Relaxed structures: TiTaGaC

Biaxial strain was applied to TiTaGaC in the (0001) plane. Positive strain is tensile. The atoms and the rest of the lattice relaxed, so that the only stress is the imposed one.

TiTaGaC (P-3m1), relaxed in LDA (GPAW):
{"group": "P-3m1", "cell": {"a": 3.049, "c": 13.286}, "sites": [["C", "1a", 0, 0, 0], ["C", "1b", 0, 0, 0.5], ["Ga", "2d", "1/3", "2/3", 0.7565], ["Ta", "2d", "1/3", "2/3", 0.4081], ["Ti", "2d", "1/3", "2/3", 0.0847]]}

TiTaGaC (P-3m1), relaxed in GAM (VASP):
{"group": "P-3m1", "cell": {"a": 3.05, "c": 13.711}, "sites": [["C", "1a", 0, 0, 0], ["C", "1b", 0, 0, 0.5], ["Ga", "2d", "1/3", "2/3", 0.7556], ["Ta", "2d", "1/3", "2/3", 0.4094], ["Ti", "2d", "1/3", "2/3", 0.0834]]}

TiTaGaC (P-3m1), relaxed in r2SCAN+SOC (our DFT code):
{"group": "P-3m1", "cell": {"a": 3.085, "c": 13.475}, "sites": [["C", "1a", 0, 0, 0], ["C", "1b", 0, 0, 0.5], ["Ga", "2d", "1/3", "2/3", 0.7556], ["Ta", "2d", "1/3", "2/3", 0.408], ["Ti", "2d", "1/3", "2/3", 0.0845]]}

TiTaGaC (P-3m1), relaxed in HISS (our DFT code):
{"group": "P-3m1", "cell": {"a": 3.059, "c": 13.47}, "sites": [["C", "1a", 0, 0, 0], ["C", "1b", 0, 0, 0.5], ["Ga", "2d", "1/3", "2/3", 0.7556], ["Ta", "2d", "1/3", "2/3", 0.4079], ["Ti", "2d", "1/3", "2/3", 0.0837]]}

TiTaGaC (P-3m1), -3% biaxial strain in the (0001) plane, relaxed in r2SCAN (our DFT code):
{"group": "P-3m1", "cell": {"a": 2.993, "c": 13.75}, "sites": [["C", "1a", 0, 0, 0], ["C", "1b", 0, 0, 0.5], ["Ga", "2d", "1/3", "2/3", 0.7561], ["Ta", "2d", "1/3", "2/3", 0.4068], ["Ti", "2d", "1/3", "2/3", 0.0843]]}

TiTaGaC (P-3m1), -3% biaxial strain in the (0001) plane, relaxed in PBEsol (our DFT code):
{"group": "P-3m1", "cell": {"a": 2.977, "c": 13.688}, "sites": [["C", "1a", 0, 0, 0], ["C", "1b", 0, 0, 0.5], ["Ga", "2d", "1/3", "2/3", 0.7566], ["Ta", "2d", "1/3", "2/3", 0.4069], ["Ti", "2d", "1/3", "2/3", 0.0842]]}

TiTaGaC (P-3m1), -3% biaxial strain in the (0001) plane, relaxed in GAM (VASP):
{"group": "P-3m1", "cell": {"a": 2.958, "c": 13.945}, "sites": [["C", "1a", 0, 0, 0], ["C", "1b", 0, 0, 0.5], ["Ga", "2d", "1/3", "2/3", 0.7559], ["Ta", "2d", "1/3", "2/3", 0.408], ["Ti", "2d", "1/3", "2/3", 0.0836]]}

TiTaGaC (P-3m1), -3% biaxial strain in the (0001) plane, relaxed in r2SCAN+SOC (our DFT code):
{"group": "P-3m1", "cell": {"a": 2.993, "c": 13.747}, "sites": [["C", "1a", 0, 0, 0], ["C", "1b", 0, 0, 0.5], ["Ga", "2d", "1/3", "2/3", 0.7561], ["Ta", "2d", "1/3", "2/3", 0.4068], ["Ti", "2d", "1/3", "2/3", 0.0843]]}

TiTaGaC (P-3m1), -3% biaxial strain in the (0001) plane, relaxed in HSE06 (our DFT code):
{"group": "P-3m1", "cell": {"a": 2.979, "c": 13.767}, "sites": [["C", "1a", 0, 0, 0], ["C", "1b", 0, 0, 0.5], ["Ga", "2d", "1/3", "2/3", 0.7559], ["Ta", "2d", "1/3", "2/3", 0.4074], ["Ti", "2d", "1/3", "2/3", 0.0835]]}

TiTaGaC (P-3m1), -3% biaxial strain in the (0001) plane, relaxed in HISS (our DFT code):
{"group": "P-3m1", "cell": {"a": 2.967, "c": 13.708}, "sites": [["C", "1a", 0, 0, 0], ["C", "1b", 0, 0, 0.5], ["Ga", "2d", "1/3", "2/3", 0.7559], ["Ta", "2d", "1/3", "2/3", 0.4073], ["Ti", "2d", "1/3", "2/3", 0.0836]]}

TiTaGaC (P-3m1), -1.5% biaxial strain in the (0001) plane, relaxed in r2SCAN (our DFT code):
{"group": "P-3m1", "cell": {"a": 3.04, "c": 13.615}, "sites": [["C", "1a", 0, 0, 0], ["C", "1b", 0, 0, 0.5], ["Ga", "2d", "1/3", "2/3", 0.7559], ["Ta", "2d", "1/3", "2/3", 0.4074], ["Ti", "2d", "1/3", "2/3", 0.0844]]}

TiTaGaC (P-3m1), -1.5% biaxial strain in the (0001) plane, relaxed in PBEsol (our DFT code):
{"group": "P-3m1", "cell": {"a": 3.023, "c": 13.548}, "sites": [["C", "1a", 0, 0, 0], ["C", "1b", 0, 0, 0.5], ["Ga", "2d", "1/3", "2/3", 0.7564], ["Ta", "2d", "1/3", "2/3", 0.4076], ["Ti", "2d", "1/3", "2/3", 0.0842]]}

TiTaGaC (P-3m1), -1.5% biaxial strain in the (0001) plane, relaxed in GAM (VASP):
{"group": "P-3m1", "cell": {"a": 3.004, "c": 13.83}, "sites": [["C", "1a", 0, 0, 0], ["C", "1b", 0, 0, 0.5], ["Ga", "2d", "1/3", "2/3", 0.7558], ["Ta", "2d", "1/3", "2/3", 0.4086], ["Ti", "2d", "1/3", "2/3", 0.0835]]}

TiTaGaC (P-3m1), -1.5% biaxial strain in the (0001) plane, relaxed in r2SCAN+SOC (our DFT code):
{"group": "P-3m1", "cell": {"a": 3.039, "c": 13.613}, "sites": [["C", "1a", 0, 0, 0], ["C", "1b", 0, 0, 0.5], ["Ga", "2d", "1/3", "2/3", 0.7559], ["Ta", "2d", "1/3", "2/3", 0.4073], ["Ti", "2d", "1/3", "2/3", 0.0844]]}

TiTaGaC (P-3m1), -1.5% biaxial strain in the (0001) plane, relaxed in HSE06 (our DFT code):
{"group": "P-3m1", "cell": {"a": 3.026, "c": 13.644}, "sites": [["C", "1a", 0, 0, 0], ["C", "1b", 0, 0, 0.5], ["Ga", "2d", "1/3", "2/3", 0.7558], ["Ta", "2d", "1/3", "2/3", 0.4077], ["Ti", "2d", "1/3", "2/3", 0.0835]]}

TiTaGaC (P-3m1), -1.5% biaxial strain in the (0001) plane, relaxed in HISS (our DFT code):
{"group": "P-3m1", "cell": {"a": 3.013, "c": 13.588}, "sites": [["C", "1a", 0, 0, 0], ["C", "1b", 0, 0, 0.5], ["Ga", "2d", "1/3", "2/3", 0.7558], ["Ta", "2d", "1/3", "2/3", 0.4076], ["Ti", "2d", "1/3", "2/3", 0.0836]]}

TiTaGaC (P-3m1), +1.5% biaxial strain in the (0001) plane, relaxed in r2SCAN (our DFT code):
{"group": "P-3m1", "cell": {"a": 3.132, "c": 13.344}, "sites": [["C", "1a", 0, 0, 0], ["C", "1b", 0, 0, 0.5], ["Ga", "2d", "1/3", "2/3", 0.7553], ["Ta", "2d", "1/3", "2/3", 0.4087], ["Ti", "2d", "1/3", "2/3", 0.0847]]}

TiTaGaC (P-3m1), +1.5% biaxial strain in the (0001) plane, relaxed in PBEsol (our DFT code):
{"group": "P-3m1", "cell": {"a": 3.115, "c": 13.276}, "sites": [["C", "1a", 0, 0, 0], ["C", "1b", 0, 0, 0.5], ["Ga", "2d", "1/3", "2/3", 0.7559], ["Ta", "2d", "1/3", "2/3", 0.4089], ["Ti", "2d", "1/3", "2/3", 0.0844]]}

TiTaGaC (P-3m1), +1.5% biaxial strain in the (0001) plane, relaxed in GAM (VASP):
{"group": "P-3m1", "cell": {"a": 3.096, "c": 13.595}, "sites": [["C", "1a", 0, 0, 0], ["C", "1b", 0, 0, 0.5], ["Ga", "2d", "1/3", "2/3", 0.7554], ["Ta", "2d", "1/3", "2/3", 0.4103], ["Ti", "2d", "1/3", "2/3", 0.0833]]}

TiTaGaC (P-3m1), +1.5% biaxial strain in the (0001) plane, relaxed in r2SCAN+SOC (our DFT code):
{"group": "P-3m1", "cell": {"a": 3.131, "c": 13.34}, "sites": [["C", "1a", 0, 0, 0], ["C", "1b", 0, 0, 0.5], ["Ga", "2d", "1/3", "2/3", 0.7553], ["Ta", "2d", "1/3", "2/3", 0.4087], ["Ti", "2d", "1/3", "2/3", 0.0847]]}

TiTaGaC (P-3m1), +1.5% biaxial strain in the (0001) plane, relaxed in HSE06 (our DFT code):
{"group": "P-3m1", "cell": {"a": 3.118, "c": 13.395}, "sites": [["C", "1a", 0, 0, 0], ["C", "1b", 0, 0, 0.5], ["Ga", "2d", "1/3", "2/3", 0.7554], ["Ta", "2d", "1/3", "2/3", 0.4088], ["Ti", "2d", "1/3", "2/3", 0.0837]]}

TiTaGaC (P-3m1), +1.5% biaxial strain in the (0001) plane, relaxed in HISS (our DFT code):
{"group": "P-3m1", "cell": {"a": 3.105, "c": 13.347}, "sites": [["C", "1a", 0, 0, 0], ["C", "1b", 0, 0, 0.5], ["Ga", "2d", "1/3", "2/3", 0.7555], ["Ta", "2d", "1/3", "2/3", 0.4083], ["Ti", "2d", "1/3", "2/3", 0.0838]]}

TiTaGaC (P-3m1), +3% biaxial strain in the (0001) plane, relaxed in r2SCAN (our DFT code):
{"group": "P-3m1", "cell": {"a": 3.179, "c": 13.21}, "sites": [["C", "1a", 0, 0, 0], ["C", "1b", 0, 0, 0.5], ["Ga", "2d", "1/3", "2/3", 0.755], ["Ta", "2d", "1/3", "2/3", 0.4093], ["Ti", "2d", "1/3", "2/3", 0.0849]]}

TiTaGaC (P-3m1), +3% biaxial strain in the (0001) plane, relaxed in PBEsol (our DFT code):
{"group": "P-3m1", "cell": {"a": 3.161, "c": 13.14}, "sites": [["C", "1a", 0, 0, 0], ["C", "1b", 0, 0, 0.5], ["Ga", "2d", "1/3", "2/3", 0.7556], ["Ta", "2d", "1/3", "2/3", 0.4095], ["Ti", "2d", "1/3", "2/3", 0.0846]]}

TiTaGaC (P-3m1), +3% biaxial strain in the (0001) plane, relaxed in LDA (GPAW):
{"group": "P-3m1", "cell": {"a": 3.14, "c": 13.003}, "sites": [["C", "1a", 0, 0, 0], ["C", "1b", 0, 0, 0.5], ["Ga", "2d", "1/3", "2/3", 0.756], ["Ta", "2d", "1/3", "2/3", 0.4092], ["Ti", "2d", "1/3", "2/3", 0.0849]]}

TiTaGaC (P-3m1), +3% biaxial strain in the (0001) plane, relaxed in GAM (VASP):
{"group": "P-3m1", "cell": {"a": 3.141, "c": 13.48}, "sites": [["C", "1a", 0, 0, 0], ["C", "1b", 0, 0, 0.5], ["Ga", "2d", "1/3", "2/3", 0.7552], ["Ta", "2d", "1/3", "2/3", 0.4111], ["Ti", "2d", "1/3", "2/3", 0.0833]]}

TiTaGaC (P-3m1), +3% biaxial strain in the (0001) plane, relaxed in r2SCAN+SOC (our DFT code):
{"group": "P-3m1", "cell": {"a": 3.178, "c": 13.205}, "sites": [["C", "1a", 0, 0, 0], ["C", "1b", 0, 0, 0.5], ["Ga", "2d", "1/3", "2/3", 0.7549], ["Ta", "2d", "1/3", "2/3", 0.4094], ["Ti", "2d", "1/3", "2/3", 0.0849]]}

TiTaGaC (P-3m1), +3% biaxial strain in the (0001) plane, relaxed in HSE06 (our DFT code):
{"group": "P-3m1", "cell": {"a": 3.164, "c": 13.264}, "sites": [["C", "1a", 0, 0, 0], ["C", "1b", 0, 0, 0.5], ["Ga", "2d", "1/3", "2/3", 0.7552], ["Ta", "2d", "1/3", "2/3", 0.4095], ["Ti", "2d", "1/3", "2/3", 0.0838]]}

TiTaGaC (P-3m1), +3% biaxial strain in the (0001) plane, relaxed in HISS (our DFT code):
{"group": "P-3m1", "cell": {"a": 3.151, "c": 13.216}, "sites": [["C", "1a", 0, 0, 0], ["C", "1b", 0, 0, 0.5], ["Ga", "2d", "1/3", "2/3", 0.7553], ["Ta", "2d", "1/3", "2/3", 0.4092], ["Ti", "2d", "1/3", "2/3", 0.084]]}

TiTaGaC (P-3m1), +3% biaxial strain in the (0001) plane, relaxed in optB88-vdW (CP2K):
{"group": "P-3m1", "cell": {"a": 3.194, "c": 13.236}, "sites": [["C", "1a", 0, 0, 0], ["C", "1b", 0, 0, 0.5], ["Ga", "2d", "1/3", "2/3", 0.7551], ["Ta", "2d", "1/3", "2/3", 0.4098], ["Ti", "2d", "1/3", "2/3", 0.0846]]}

TiTaGaC (P-3m1), +3% biaxial strain in the (0001) plane, other dimensions held, relaxed in r2SCAN (our DFT code):
{"group": "P-3m1", "cell": {"a": 3.179, "c": 13.478}, "sites": [["C", "1a", 0, 0, 0], ["C", "1b", 0, 0, 0.5], ["Ga", "2d", "1/3", "2/3", 0.7544], ["Ta", "2d", "1/3", "2/3", 0.4103], ["Ti", "2d", "1/3", "2/3", 0.0838]]}

TiTaGaC (P-3m1), +3% biaxial strain in the (0001) plane, other dimensions held, relaxed in PBEsol (our DFT code):
{"group": "P-3m1", "cell": {"a": 3.161, "c": 13.411}, "sites": [["C", "1a", 0, 0, 0], ["C", "1b", 0, 0, 0.5], ["Ga", "2d", "1/3", "2/3", 0.7549], ["Ta", "2d", "1/3", "2/3", 0.4104], ["Ti", "2d", "1/3", "2/3", 0.0835]]}

TiTaGaC (P-3m1), +3% biaxial strain in the (0001) plane, other dimensions held, relaxed in GAM (VASP):
{"group": "P-3m1", "cell": {"a": 3.141, "c": 13.712}, "sites": [["C", "1a", 0, 0, 0], ["C", "1b", 0, 0, 0.5], ["Ga", "2d", "1/3", "2/3", 0.7546], ["Ta", "2d", "1/3", "2/3", 0.4118], ["Ti", "2d", "1/3", "2/3", 0.0825]]}

TiTaGaC (P-3m1), +3% biaxial strain in the (0001) plane, other dimensions held, relaxed in r2SCAN+SOC (our DFT code):
{"group": "P-3m1", "cell": {"a": 3.178, "c": 13.476}, "sites": [["C", "1a", 0, 0, 0], ["C", "1b", 0, 0, 0.5], ["Ga", "2d", "1/3", "2/3", 0.7543], ["Ta", "2d", "1/3", "2/3", 0.4104], ["Ti", "2d", "1/3", "2/3", 0.0838]]}

TiTaGaC (P-3m1), +3% biaxial strain in the (0001) plane, other dimensions held, relaxed in HSE06 (our DFT code):
{"group": "P-3m1", "cell": {"a": 3.164, "c": 13.521}, "sites": [["C", "1a", 0, 0, 0], ["C", "1b", 0, 0, 0.5], ["Ga", "2d", "1/3", "2/3", 0.7546], ["Ta", "2d", "1/3", "2/3", 0.4104], ["Ti", "2d", "1/3", "2/3", 0.0828]]}

TiTaGaC (P-3m1), +3% biaxial strain in the (0001) plane, other dimensions held, relaxed in HISS (our DFT code):
{"group": "P-3m1", "cell": {"a": 3.151, "c": 13.47}, "sites": [["C", "1a", 0, 0, 0], ["C", "1b", 0, 0, 0.5], ["Ga", "2d", "1/3", "2/3", 0.7546], ["Ta", "2d", "1/3", "2/3", 0.41], ["Ti", "2d", "1/3", "2/3", 0.0829]]}
